Crystal record: Ti3RuCu4 (P4/mmm)

Ti3RuCu4 was built from Ti3RuPd4 (P4/mmm; itself a constructed crystal) by replacing Pd by Cu.

r2SCAN: meta-GGA DFT (our DFT code), gave the structure
PBEsol: plane-wave DFT (our DFT code), relaxed for itself
MACE-MPA-0: machine-learned potential, relaxed for itself
AM05: plane-wave DFT (VASP), at the r2SCAN geometry

Computing times, on virtual CPUs of a shared AMD EPYC server
Method | k-points | One run
r2SCAN (our DFT code) | 12×12×3 | 90 s on 1 CPU
r2SCAN (VASP) | 12×12×3 | not given
PBEsol (our DFT code) | 12×12×3 | 59 s on 1 CPU
AM05 (VASP) | 12×12×3 | not given
OFR2 (VASP) | 12×12×3 | not given
r2SCAN+D3(BJ)-ATM (our DFT code) | 12×12×3 | 55 s on 1 CPU
MACE-MPA-0 | n/a | under 1 s on 1 CPU
PBEsol+DMFT (w2dynamics) | 12×12×4 | not given
One run is the wall time to compute the 8-atom cell from scratch, at fixed geometry with those k-points, plus any analysis of its bands, orbitals and charges, which differs between methods. DMFT's k-points and times are for primitive cells, which can have fewer atoms, and one run covers its bands and all the iterations of its loop.

r2SCAN tends to overstate a metal's moments. The density of states is a broadened average over interpolated bands, and can be 20% or more from the value at the Fermi level itself. The spins were started parallel, and another order may lie lower.

The crystal is tetragonal (P4/mmm). Its primitive cell in POSCAR format:
Ti3RuCu4
1.0
3.1063 0 0
0 3.1063 0
0 0 11.1468
Ti Ru Cu
3 1 4
Direct
0 0 0
0.5 0.5 0.3656
0.5 0.5 0.6344
0 0 0.5
0 0 0.2365
0 0 0.7635
0.5 0.5 0.1263
0.5 0.5 0.8737

Property | r2SCAN | PBEsol | MACE-MPA-0 | AM05
Formation energy (eV/atom) | −0.294 | −0.274 | −0.265 | n/a
Spin moment per atom (μB) | 0.02 | 0.02 | n/a | 0.00
Volume per atom (Å³) | 13.44 | 13.20 | 13.80 | n/a
Bulk modulus (GPa) | n/a | 177 | 153 | n/a
Density of states at E_F (states/eV per atom) | 0.41 | 0.50 | n/a | 0.55
Shear modulus (GPa) | n/a | 77 | 55 | n/a
Debye temperature from elasticity (K) | n/a | 441 | 379 | n/a
Highest phonon at Γ (cm⁻¹) | n/a | 320 | 296 | n/a

It has no band gap in r2SCAN, and the states at the Fermi level are mainly Ti d. The hybrid HSE06 in our DFT code has no result, as its electronic state failed the program's own checks. The hybrid HSEsol in our DFT code has no result, as its electronic state failed the program's own checks. Dynamical mean-field theory (PBEsol+DMFT in w2dynamics; U = 4.7 eV and J = 0.62 eV on Ru d; U = 3.7 eV and J = 0.57 eV on Ti d) describes the paramagnet at 600 K. Such results depend on U and J. The paramagnet is a Fermi liquid. It has a mass enhancement of 1.3 and no large unscreened d moment.

At 0 K, PBEsol finds no imaginary vibration at the zone centre.